Relaxed crystal structures

RbFe2P2 (I4/mmm), relaxed in r2SCAN+rVV10:
{"group": "I4/mmm", "cell": {"a": 3.836, "c": 13.727}, "sites": [["Rb", "2a", 0, 0, 0], ["Fe", "4d", 0, 0.5, 0.25], ["P", "4e", 0, 0, 0.339]]}

RbFe2P2 (I4/mmm), no spin, relaxed in r2SCAN+rVV10:
{"group": "I4/mmm", "cell": {"a": 3.761, "c": 13.207}, "sites": [["Rb", "2a", 0, 0, 0], ["Fe", "4d", 0, 0.5, 0.25], ["P", "4e", 0, 0, 0.3312]]}

RbNi2P2 (I4/mmm), relaxed in r2SCAN+rVV10:
{"group": "I4/mmm", "cell": {"a": 3.848, "c": 12.968}, "sites": [["Rb", "2a", 0, 0, 0], ["Ni", "4d", 0, 0.5, 0.25], ["P", "4e", 0, 0, 0.3328]]}

Rb2NiP2 (Cmcm), relaxed in r2SCAN+rVV10:
{"group": "Cmcm", "cell": {"a": 5.883, "b": 16.813, "c": 5.416}, "sites": [["Rb", "4c", 0, 0.4329, 0.25], ["Rb", "4c", 0, 0.7165, 0.25], ["Ni", "4c", 0, 0.9896, 0.25], ["P", "8f", 0, 0.1072, 0.0412]]}

Rb2NiP2 (Cmcm), relaxed in r2SCAN+rVV10:
{"group": "Cmcm", "cell": {"a": 10.275, "b": 8.246, "c": 5.888}, "sites": [["Rb", "8g", 0.197, 0.5756, 0.25], ["Ni", "4c", 0, 0.9587, 0.25], ["P", "8f", 0, 0.2019, 0.0613]]}

RbNi2P2 (C2/c), relaxed in r2SCAN+rVV10:
{"group": "C2/c", "cell": {"a": 13.003, "b": 3.979, "c": 7.764, "beta": 104.18}, "sites": [["Rb", "4e", 0, -0.0012, 0.25], ["Ni", "8f", 0.2481, 0.1001, 0.6463], ["P", "8f", 0.1804, 0.4018, 0.0661]]}

RbNi2P2 (C2/m), relaxed in r2SCAN+rVV10:
{"group": "C2/m", "cell": {"a": 5.06, "b": 6.179, "c": 6.961, "beta": 116.07}, "sites": [["Rb", "2a", 0, 0, 0], ["Ni", "4h", 0, 0.2971, 0.5], ["P", "4i", 0.7349, 0, 0.3669]]}

RbNi2P2 (Cmcm), relaxed in r2SCAN+rVV10:
{"group": "Cmcm", "cell": {"a": 6.19, "b": 5.05, "c": 12.503}, "sites": [["Rb", "4c", 0, 0.6971, 0.25], ["Ni", "8e", 0.2971, 0, 0], ["P", "8f", 0, 0.1839, 0.0664]]}
